Relaxed surfaces of AcRhO3 (Pnma)

Miller indices refer to the conventional cell with roughly a = 5.7 Å, b = 8.0 Å, c = 5.7 Å. A slab's termination, or an adsorbate's site, needn't be the most stable one. Unless it was free, the lattice is the bulk crystal's, which may come from another functional.

A (201) slab (20 Ac, 60 O and 20 Rh atoms), relaxed in r2SCAN+rVV10 with the first 34 atoms held:
100
Lattice="8.0385 0 0 0 12.7448 0 0 0 28.4727" pbc="T T F"
O 6.029 2.98 12.098
Ac 2.01 8.895 12.111
O 4.345 0.579 12.207
O 7.713 0.579 12.207
O 4.345 7.371 12.415
O 7.713 7.371 12.415
Ac 6.029 5.287 12.96
O 6.029 11.119 12.975
Rh 0 11.522 13.153
Rh 4.019 11.522 13.153
Ac 2.01 5.013 13.347
O 2.01 11.926 13.331
O 0.326 2.929 13.892
O 3.693 2.929 13.892
O 0.326 9.721 14.1
O 3.693 9.721 14.1
Ac 6.029 1.405 14.196
O 2.01 7.321 14.208
Rh 0 7.707 14.422
Rh 4.019 7.707 14.422
Ac 2.01 1.263 14.649
O 6.029 8.092 14.636
O 4.345 5.692 14.744
O 7.713 5.692 14.744
O 4.345 12.484 14.953
O 7.713 12.484 14.953
O 6.029 3.487 15.513
Ac 6.029 10.4 15.497
Rh 0 3.891 15.691
Rh 4.019 3.891 15.691
O 2.01 4.294 15.869
Ac 2.01 10.126 15.885
O 0.326 8.042 16.429
O 3.693 8.042 16.429
O 6.029 1.043 8.211
O 0.186 11.739 8.184
O 3.833 11.739 8.184
Ac 2.01 7.445 8.472
Rh 4.073 0.796 8.576
Rh 7.984 0.796 8.576
O 2.01 1.23 8.802
O 0.303 5.381 8.8
O 3.716 5.381 8.8
Rh 4.023 10.077 8.906
Rh 8.035 10.077 8.906
Ac 6.029 3.986 9.175
O 2.01 9.768 9.255
O 6.029 10.298 9.318
Ac 2.01 3.645 9.615
O 4.107 8.225 9.723
O 7.951 8.225 9.723
O 4.278 2.349 9.841
O 7.78 2.349 9.841
O 6.029 5.92 10.533
Rh 0.012 6.343 10.582
Rh 4.007 6.343 10.582
Ac 6.029 12.437 10.625
O 2.01 6.748 10.816
Ac 2.01 12.44 10.787
O 0.187 10.696 11.358
O 3.833 10.696 11.358
Ac 6.029 8.927 11.46
O 0.344 4.583 11.558
O 3.675 4.583 11.558
O 2.01 2.103 11.73
Rh 4.023 2.58 11.872
Rh 8.035 2.58 11.872
O 0.384 2.093 16.663
O 3.635 2.093 16.663
Ac 6.029 6.59 16.689
O 2.01 12.346 16.923
Rh 0.012 0.068 16.991
Rh 4.008 0.068 16.991
O 6.029 0.48 17.196
Ac 2.01 6.439 17.26
O 4.355 10.812 17.29
O 7.703 10.812 17.29
O 4.381 4.931 17.395
O 7.677 4.931 17.395
O 6.029 8.684 18.035
Ac 6.029 2.777 18.15
Rh 4.037 9.01 18.253
Rh 8.02 9.01 18.253
O 2.01 9.351 18.253
Ac 2.01 2.364 18.623
O 0.261 0.267 19.027
O 3.758 0.267 19.027
O 2.01 4.832 19.097
O 0.049 7.204 19.205
O 3.97 7.204 19.205
Ac 6.029 11.603 19.186
Rh 4.071 5.098 19.331
Rh 7.987 5.098 19.331
Ac 2.01 11.315 19.52
O 4.153 3.194 19.654
O 7.904 3.194 19.654
O 6.029 5.427 19.73
O 4.366 9.934 20.057
O 7.692 9.934 20.057
Ac 6.029 7.895 20.367

A (201) slab (20 Ac, 60 O and 20 Rh atoms), relaxed in r2SCAN+rVV10:
100
Lattice="8.0385 0 0 0 12.7448 0 0 0 28.4885" pbc="T T F"
O 2.412 2.4 7.466
Rh 3.545 1.278 8.286
Ac 2.008 7.597 8.288
O 4.069 12.243 8.427
O 0.22 5.542 8.582
O 3.694 5.549 8.616
O 2.012 10.038 8.848
Ac 6.031 4.32 8.955
O 0.237 12.32 9.026
Rh 3.951 10.471 9.216
Rh 0.078 10.382 9.313
Ac 1.889 3.9 9.406
O 7.97 8.253 9.438
O 4.415 2.367 9.624
O 4 8.341 9.561
O 6.04 10.698 9.557
O 7.625 2.58 9.686
Ac 6.25 0.352 10.044
Rh 3.977 6.427 10.444
Rh 8.024 6.441 10.43
O 5.999 6.085 10.454
O 1.98 6.769 10.576
Ac 1.988 12.646 10.647
O 0.367 10.522 11.249
O 3.617 10.596 11.19
Ac 6.012 8.97 11.28
O 1.998 2.261 11.383
O 3.666 4.633 11.387
O 0.28 4.69 11.469
Rh 4.025 2.625 11.635
Rh 8.002 2.697 11.693
O 4.428 0.585 11.896
O 6.011 3.072 11.938
Ac 2.035 8.848 11.927
O 7.737 0.611 11.972
O 7.729 7.425 12.228
O 4.321 7.394 12.259
O 6.038 11.053 12.769
Ac 6.03 5.339 12.871
Rh 4.064 11.568 12.916
Rh 8.013 11.547 12.961
O 2.019 11.968 13.136
Ac 2.011 5.023 13.233
O 3.696 2.903 13.68
O 0.358 2.908 13.751
O 0.29 9.735 13.906
O 3.73 9.74 13.885
Ac 6.036 1.419 13.95
O 2.007 7.377 13.985
Rh 8.036 7.706 14.235
Rh 4.016 7.707 14.253
Ac 2.016 1.25 14.538
O 6.026 8.036 14.503
O 4.31 5.678 14.583
O 7.749 5.673 14.603
O 4.378 12.505 14.737
O 7.715 12.51 14.808
Ac 6.031 10.39 15.256
O 6.038 3.445 15.353
Rh 3.994 3.866 15.527
Rh 0.045 3.845 15.573
Ac 2.01 10.074 15.618
O 2.019 4.36 15.72
O 0.301 8.019 16.229
O 3.709 7.988 16.261
O 3.718 2.057 16.517
O 0.409 2.083 16.593
Ac 6.054 6.565 16.561
O 1.992 12.341 16.551
Rh 3.983 12.716 16.796
Rh 0.006 0.044 16.853
O 4.299 10.723 17.019
O 6.018 0.407 17.106
O 7.685 10.78 17.101
O 4.386 4.891 17.24
Ac 1.993 6.443 17.209
O 7.636 4.817 17.299
Ac 6.007 2.767 17.842
O 5.999 8.644 17.913
Rh 7.996 8.986 18.044
O 1.98 9.328 18.034
Rh 4.005 8.972 18.058
Ac 2.231 2.316 18.445
O 3.606 0.088 18.802
O 0.396 0.301 18.865
O 2.021 4.715 18.931
O 8.019 7.072 18.927
O 3.951 7.16 19.051
Ac 5.908 11.513 19.082
Rh 4.098 5.031 19.176
Rh 7.971 4.942 19.273
O 4.256 3.093 19.462
Ac 2.011 11.093 19.534
O 6.031 5.375 19.64
O 4.239 9.871 19.907
O 7.714 9.864 19.873
O 0.05 3.17 20.061
Rh 7.564 1.39 20.202
Ac 6.027 7.816 20.2
O 6.432 0.269 21.023

A (201) slab (28 Ac, 84 O and 28 Rh atoms), relaxed in r2SCAN+rVV10 with the first 52 atoms held:
140
Lattice="8.0385 0 0 0 12.7448 0 0 0 33.5481" pbc="T T F"
O 0.326 2.929 13.892
O 3.693 2.929 13.892
O 0.326 9.721 14.1
O 3.693 9.721 14.1
Ac 6.029 1.405 14.196
O 2.01 7.321 14.208
Rh 0 7.707 14.422
Rh 4.019 7.707 14.422
Ac 2.01 1.263 14.649
O 6.029 8.092 14.636
O 4.345 5.692 14.744
O 7.713 5.692 14.744
O 4.345 12.484 14.953
O 7.713 12.484 14.953
O 6.029 3.487 15.513
Ac 6.029 10.4 15.497
Rh 0 3.891 15.691
Rh 4.019 3.891 15.691
O 2.01 4.294 15.869
Ac 2.01 10.126 15.885
O 0.326 8.042 16.429
O 3.693 8.042 16.429
O 0.326 2.089 16.638
O 3.693 2.089 16.638
Ac 6.029 6.518 16.733
O 2.01 12.433 16.746
Rh 0 0.075 16.96
Rh 4.019 0.075 16.96
O 6.029 0.46 17.174
Ac 2.01 6.376 17.186
O 4.345 10.805 17.282
O 7.713 10.805 17.282
O 4.345 4.852 17.491
O 7.713 4.852 17.491
Ac 6.029 2.768 18.035
O 6.029 8.6 18.051
Rh 0 9.003 18.229
Rh 4.019 9.003 18.229
Ac 2.01 2.494 18.423
O 2.01 9.407 18.407
O 0.326 0.41 18.967
O 3.693 0.41 18.967
O 0.326 7.202 19.176
O 3.693 7.202 19.176
O 2.01 4.802 19.284
Ac 6.029 11.631 19.271
Rh 0 5.187 19.498
Rh 4.019 5.187 19.498
O 6.029 5.573 19.711
Ac 2.01 11.488 19.724
O 4.345 3.173 19.82
O 7.713 3.173 19.82
O 6.029 0.997 8.23
O 0.177 11.698 8.19
O 3.842 11.698 8.19
Ac 2.01 7.392 8.442
Rh 4.07 0.755 8.577
Rh 7.987 0.755 8.577
O 2.01 1.189 8.797
O 0.315 5.36 8.801
O 3.704 5.36 8.801
Rh 4.021 10.031 8.9
Rh 8.037 10.031 8.9
Ac 6.029 3.956 9.281
O 2.01 9.72 9.257
O 6.029 10.23 9.307
Ac 2.01 3.619 9.612
O 4.099 8.191 9.719
O 7.959 8.191 9.719
O 4.249 2.309 9.835
O 7.809 2.309 9.835
O 6.029 5.933 10.595
Rh 0.026 6.315 10.583
Rh 3.993 6.315 10.583
Ac 6.029 12.362 10.616
O 2.01 6.738 10.792
Ac 2.01 12.461 10.818
Ac 6.029 8.854 11.45
O 0.187 10.689 11.364
O 3.832 10.689 11.364
O 0.37 4.56 11.556
O 3.65 4.56 11.556
O 2.01 2.071 11.761
Rh 4.027 2.564 11.865
Rh 8.031 2.564 11.865
O 6.029 3.059 11.929
Ac 2.01 8.936 12.014
O 4.377 0.561 12.187
O 7.681 0.561 12.187
O 4.304 7.34 12.411
O 7.754 7.34 12.411
O 6.029 11.023 12.927
Ac 6.029 5.275 13.021
Rh 4.027 11.492 13.174
Rh 8.031 11.492 13.174
Ac 2.01 5.032 13.358
O 2.01 11.896 13.357
O 4.32 9.984 20.024
O 7.738 9.984 20.024
Ac 6.029 7.901 20.542
O 6.029 0.893 20.729
Rh 0.032 1.349 20.808
Rh 3.988 1.349 20.808
O 2.01 1.88 20.895
Ac 2.01 7.607 20.881
O 0.287 5.535 21.487
O 3.732 5.535 21.487
Ac 6.029 4.048 21.765
O 0.44 12.313 21.766
O 3.579 12.313 21.766
O 2.01 9.791 22.012
Rh 0.025 10.287 22.078
Rh 3.994 10.287 22.078
O 6.029 10.706 22.264
Ac 2.01 3.971 22.358
O 4.372 8.294 22.35
O 7.686 8.294 22.35
O 4.363 2.406 22.493
O 7.695 2.406 22.493
O 6.029 6.15 23.121
Ac 6.029 0.245 23.265
Rh 4.045 6.502 23.311
Rh 8.013 6.502 23.311
O 2.01 6.82 23.256
Ac 2.01 12.578 23.755
O 0.253 10.49 24.107
O 3.766 10.49 24.107
O 2.01 2.314 24.155
O 0.06 4.693 24.27
O 3.959 4.693 24.27
Ac 6.029 9.081 24.254
Rh 4.063 2.584 24.426
Rh 7.995 2.584 24.426
Ac 2.01 8.76 24.566
O 4.15 0.684 24.766
O 7.908 0.684 24.766
O 6.029 2.917 24.814
O 4.354 7.417 25.122
O 7.704 7.417 25.122
Ac 6.029 5.372 25.436

A (201) slab (28 Ac, 84 O and 28 Rh atoms), relaxed in r2SCAN+rVV10 with the first 54 atoms held:
140
Lattice="8.0385 0 0 0 12.7448 0 0 0 33.5639" pbc="T T F"
O 0.326 2.929 13.714
O 3.693 2.929 13.714
O 0.326 9.721 13.922
O 3.693 9.721 13.922
Ac 6.029 1.405 14.018
O 2.01 7.321 14.03
Rh 0 7.707 14.244
Rh 4.019 7.707 14.244
Ac 2.01 1.263 14.471
O 6.029 8.092 14.458
O 4.345 5.692 14.566
O 7.713 5.692 14.566
O 4.345 12.484 14.775
O 7.713 12.484 14.775
O 6.029 3.487 15.335
Ac 6.029 10.4 15.319
Rh 0 3.891 15.513
Rh 4.019 3.891 15.513
O 2.01 4.294 15.691
Ac 2.01 10.126 15.707
O 0.326 8.042 16.251
O 3.693 8.042 16.251
O 0.326 2.089 16.46
O 3.693 2.089 16.46
Ac 6.029 6.518 16.555
O 2.01 12.433 16.568
Rh 0 0.075 16.782
Rh 4.019 0.075 16.782
O 6.029 0.46 16.996
Ac 2.01 6.376 17.008
O 4.345 10.805 17.104
O 7.713 10.805 17.104
O 4.345 4.852 17.313
O 7.713 4.852 17.313
Ac 6.029 2.768 17.857
O 6.029 8.6 17.873
Rh 0 9.003 18.051
Rh 4.019 9.003 18.051
Ac 2.01 2.494 18.245
O 2.01 9.407 18.229
O 0.326 0.41 18.789
O 3.693 0.41 18.789
O 0.326 7.202 18.998
O 3.693 7.202 18.998
O 2.01 4.802 19.106
Ac 6.029 11.631 19.093
Rh 0 5.187 19.32
Rh 4.019 5.187 19.32
O 6.029 5.573 19.533
Ac 2.01 11.488 19.546
O 4.345 3.173 19.642
O 7.713 3.173 19.642
O 4.345 9.965 19.85
O 7.713 9.965 19.85
O 2.432 2.393 7.459
Rh 3.548 1.262 8.294
Ac 2.001 7.597 8.304
O 4.072 12.226 8.45
O 0.208 5.531 8.579
O 3.681 5.535 8.612
Ac 6.017 4.307 8.912
O 2.01 10.038 8.856
O 0.221 12.308 9.047
Rh 3.952 10.456 9.236
Rh 0.068 10.366 9.322
Ac 1.875 3.876 9.396
O 7.963 8.24 9.437
O 4.409 2.35 9.642
O 4 8.328 9.564
O 6.035 10.683 9.593
O 7.594 2.57 9.664
Ac 6.238 0.344 10.077
O 5.994 6.062 10.427
Rh 3.972 6.416 10.437
Rh 8.019 6.429 10.426
O 1.975 6.757 10.599
Ac 1.98 12.623 10.649
O 3.618 10.575 11.212
Ac 6.015 8.963 11.32
O 0.362 10.489 11.255
O 1.987 2.246 11.397
O 3.664 4.611 11.368
O 0.268 4.669 11.448
Rh 4.021 2.607 11.651
Rh 7.98 2.678 11.678
O 4.418 0.569 11.942
O 7.732 0.593 11.992
O 5.999 3.019 11.979
Ac 2.032 8.837 11.969
O 7.738 7.406 12.238
O 4.316 7.374 12.256
Ac 6.024 5.309 12.837
O 6.029 11.028 12.819
Rh 4.048 11.539 12.945
Rh 8.011 11.518 12.967
O 2.011 11.946 13.134
Ac 2.007 5 13.187
O 6.03 0.948 20.43
Ac 6.027 7.894 20.377
Rh 0.029 1.355 20.619
Rh 3.992 1.376 20.597
O 2.01 1.866 20.745
Ac 2.005 7.585 20.727
O 0.296 5.52 21.308
O 3.719 5.488 21.326
Ac 6.051 4.057 21.595
O 1.98 9.875 21.584
O 0.399 12.324 21.622
O 3.712 12.301 21.572
Rh 3.961 10.216 21.886
Rh 0.002 10.287 21.913
O 4.287 8.225 22.116
Ac 1.996 3.931 22.243
O 7.684 8.283 22.196
O 6.006 10.648 22.167
O 4.382 2.405 22.309
O 7.637 2.319 22.352
Ac 5.999 0.27 22.915
O 5.994 6.137 22.965
Rh 4 6.465 23.138
Rh 7.991 6.478 23.127
O 1.975 6.832 23.137
Ac 2.219 12.55 23.487
O 3.575 10.324 23.9
O 0.39 10.544 23.922
O 2.016 2.211 23.971
O 8.02 4.566 24
O 3.943 4.653 24.127
Rh 4.087 2.528 24.242
Ac 5.894 9.018 24.167
Rh 7.971 2.438 24.328
O 4.24 0.586 24.517
O 6.029 2.856 24.708
Ac 1.998 8.587 24.652
O 4.228 7.363 24.985
O 7.7 7.358 24.952
O 0.053 0.667 25.114
Ac 6.021 5.297 25.26
Rh 7.567 11.632 25.27
O 6.451 10.5 26.104
